Relaxed surfaces of ErAlO3 (Pnma)

Miller indices refer to the conventional cell with roughly a = 5.3 Å, b = 7.3 Å, c = 5.1 Å. A slab's termination, or an adsorbate's site, needn't be the most stable one. Unless it was free, the lattice is the bulk crystal's, which may come from another functional.

A (121) slab with OH added as an adsorbate (12 Al, 12 Er, 1 H and 37 O atoms, net moment 1 μB), relaxed in RPBE with the first 35 atoms held:
62
Lattice="7.5215 0 0 -0.303 10.5949 0 0 0 22.8737" pbc="T T F"
O 3.693 1.649 6.563
O 7.371 3.505 6.618
O 3.839 6.931 6.623
O 7.174 8.874 6.552
O 1.918 5.08 7.081
Er 1.911 2.768 7.264
Er 5.538 2.667 7.428
Er 2.019 7.861 7.528
O 1.828 10.094 7.515
Al 3.875 0.148 7.62
O 5.872 0.436 7.606
Al 0.121 5.039 7.622
Er 5.696 7.713 7.582
Al -0.113 10.307 7.589
Al 3.672 5.43 7.669
O 5.636 5.237 7.839
O 0.211 6.79 8.385
O 3.57 3.678 8.506
O 4.044 9.024 8.48
O 0.678 1.418 8.575
O 0.37 4.183 9.245
O 3.254 6.428 9.155
O 7.174 9.465 9.237
O 3.694 0.974 9.279
O 5.794 2.557 9.684
Er 5.742 0.132 9.933
Er 1.834 0.051 10.118
O 5.655 7.381 10.139
Al 0.151 2.599 10.187
Al 3.912 2.599 10.187
Al 0 7.896 10.187
Al 3.761 7.896 10.187
O 1.867 8.411 10.235
Er 5.99 5.146 10.256
Er 2.083 5.065 10.44
O 2.028 2.67 10.737
O 7.459 0.988 11.102
O 4.137 4.283 11.084
O 0.365 6.315 11.145
O 4.201 9.384 11.246
O 4.295 1.56 11.832
O 7.045 3.78 11.855
O 3.497 6.786 11.883
O -0.177 8.88 12.028
O 1.822 10.516 12.435
Al 0.223 0.143 12.716
Al 4.071 5.138 12.726
Al 0.072 5.379 12.723
Er 1.876 8.09 12.712
Er 5.356 8.126 12.747
O 1.925 4.762 12.772
O 5.782 5.901 12.888
Al 3.764 10.498 12.89
Er 2.385 2.492 13.087
O 5.68 10.536 13.227
Er 5.843 2.324 13.269
O 0.45 1.673 13.749
O 4.229 3.748 13.808
O 3.578 8.879 13.786
O 0.767 6.535 13.945
O 3.798 1.122 14.327
H 3.677 0.672 15.174

A (121) slab with OH added as an adsorbate (12 Al, 12 Er, 1 H and 37 O atoms, net moment 1 μB), relaxed in RPBE with the first 35 atoms held:
62
Lattice="7.5215 0 0 -0.303 10.5949 0 0 0 22.8737" pbc="T T F"
O 3.693 1.649 6.563
O 7.371 3.505 6.618
O 3.839 6.931 6.623
O 7.174 8.874 6.552
O 1.918 5.08 7.081
Er 1.911 2.768 7.264
Er 5.538 2.667 7.428
Er 2.019 7.861 7.528
O 1.828 10.094 7.515
Al 3.875 0.148 7.62
O 5.872 0.436 7.606
Al 0.121 5.039 7.622
Er 5.696 7.713 7.582
Al -0.113 10.307 7.589
Al 3.672 5.43 7.669
O 5.636 5.237 7.839
O 0.211 6.79 8.385
O 3.57 3.678 8.506
O 4.044 9.024 8.48
O 0.678 1.418 8.575
O 0.37 4.183 9.245
O 3.254 6.428 9.155
O 7.174 9.465 9.237
O 3.694 0.974 9.279
O 5.794 2.557 9.684
Er 5.742 0.132 9.933
Er 1.834 0.051 10.118
O 5.655 7.381 10.139
Al 0.151 2.599 10.187
Al 3.912 2.599 10.187
Al 0 7.896 10.187
Al 3.761 7.896 10.187
O 1.867 8.411 10.235
Er 5.99 5.146 10.256
Er 2.083 5.065 10.44
O 2.036 2.636 10.689
O 7.472 0.979 11.104
O 4.123 4.238 11.067
O 0.346 6.328 11.195
O 4.275 9.372 11.215
O 7.156 3.719 11.748
O 3.473 6.817 11.845
O 4.259 1.557 11.912
O -0.216 8.965 11.977
O 1.907 10.483 12.454
Al 0.182 0.124 12.722
O 2.008 4.797 12.733
Al 3.948 5.049 12.724
O 5.652 5.754 12.742
Er 1.869 8.111 12.708
Al 3.866 10.417 12.689
Er 5.448 7.941 12.764
Al 0.066 5.304 12.923
Er 2.308 2.559 12.958
O 5.923 0.108 13.293
Er 6.047 2.512 13.281
O 3.665 8.882 13.729
O 0.556 1.556 13.755
O 4.135 3.587 13.822
O 0.289 6.977 13.772
O 7.258 4.199 14.391
H 6.909 4.67 15.159

A (121) slab with OH added as an adsorbate (12 Al, 12 Er, 1 H and 37 O atoms, net moment 1 μB), relaxed in RPBE with the first 35 atoms held:
62
Lattice="7.5215 0 0 -0.303 10.5949 0 0 0 22.8737" pbc="T T F"
O 3.693 1.649 6.563
O 7.371 3.505 6.618
O 3.839 6.931 6.623
O 7.174 8.874 6.552
O 1.918 5.08 7.081
Er 1.911 2.768 7.264
Er 5.538 2.667 7.428
Er 2.019 7.861 7.528
O 1.828 10.094 7.515
Al 3.875 0.148 7.62
O 5.872 0.436 7.606
Al 0.121 5.039 7.622
Er 5.696 7.713 7.582
Al -0.113 10.307 7.589
Al 3.672 5.43 7.669
O 5.636 5.237 7.839
O 0.211 6.79 8.385
O 3.57 3.678 8.506
O 4.044 9.024 8.48
O 0.678 1.418 8.575
O 0.37 4.183 9.245
O 3.254 6.428 9.155
O 7.174 9.465 9.237
O 3.694 0.974 9.279
O 5.794 2.557 9.684
Er 5.742 0.132 9.933
Er 1.834 0.051 10.118
O 5.655 7.381 10.139
Al 0.151 2.599 10.187
Al 3.912 2.599 10.187
Al 0 7.896 10.187
Al 3.761 7.896 10.187
O 1.867 8.411 10.235
Er 5.99 5.146 10.256
Er 2.083 5.065 10.44
O 2.03 2.65 10.683
O 4.131 4.251 11.095
O 0.35 6.304 11.128
O 7.463 1.005 11.192
O 4.205 9.405 11.154
O 4.277 1.557 11.824
O 7.127 3.789 11.791
O 3.358 6.758 11.941
O -0.192 8.942 11.901
O 1.965 10.58 12.527
Al 3.87 10.363 12.618
Al 0.127 5.412 12.735
O 1.934 4.72 12.758
Al 3.963 5.093 12.752
Al 0.244 0.113 12.942
Er 2.314 2.523 12.934
O 5.693 5.77 12.87
Er 1.771 8.133 12.865
Er 5.924 2.427 13.089
O 5.839 0.161 13.297
Er 5.957 7.989 13.293
O 3.791 8.793 13.727
O 0.464 1.758 13.788
O 4.154 3.578 13.802
O 0.347 6.803 13.837
O 0.147 9.435 14.338
H 0.205 9.809 15.228

A (121) slab (12 Al, 12 Er and 36 O atoms), relaxed in RPBE with the first 35 atoms held:
60
Lattice="7.5215 0 0 -0.303 10.5949 0 0 0 22.8737" pbc="T T F"
O 3.693 1.649 6.563
O 7.371 3.505 6.618
O 3.839 6.931 6.623
O 7.174 8.874 6.552
O 1.918 5.08 7.081
Er 1.911 2.768 7.264
Er 5.538 2.667 7.428
Er 2.019 7.861 7.528
O 1.828 10.094 7.515
Al 3.875 0.148 7.62
O 5.872 0.436 7.606
Al 0.121 5.039 7.622
Er 5.696 7.713 7.582
Al -0.113 10.307 7.589
Al 3.672 5.43 7.669
O 5.636 5.237 7.839
O 0.211 6.79 8.385
O 3.57 3.678 8.506
O 4.044 9.024 8.48
O 0.678 1.418 8.575
O 0.37 4.183 9.245
O 3.254 6.428 9.155
O 7.174 9.465 9.237
O 3.694 0.974 9.279
O 5.794 2.557 9.684
Er 5.742 0.132 9.933
Er 1.834 0.051 10.118
O 5.655 7.381 10.139
Al 0.151 2.599 10.187
Al 3.912 2.599 10.187
Al 0 7.896 10.187
Al 3.761 7.896 10.187
O 1.867 8.411 10.235
Er 5.99 5.146 10.256
Er 2.083 5.065 10.44
O 2.031 2.641 10.689
O 7.456 1.014 11.128
O 4.13 4.226 11.093
O 0.346 6.329 11.138
O 4.265 9.366 11.217
O 7.146 3.78 11.801
O 4.256 1.522 11.864
O 3.476 6.772 11.892
O -0.209 9.004 11.993
O 1.885 10.565 12.534
Al 3.848 10.368 12.702
Al 0.184 0.162 12.753
O 1.954 4.765 12.766
Al 3.946 5.05 12.752
Al 0.113 5.488 12.784
Er 5.497 7.935 12.842
Er 1.824 8.08 12.796
Er 2.283 2.53 12.945
O 5.69 5.703 12.856
Er 5.912 2.431 13.112
O 5.907 0.121 13.291
O 3.68 8.867 13.749
O 0.451 1.695 13.758
O 4.13 3.551 13.811
O 0.349 6.918 13.825
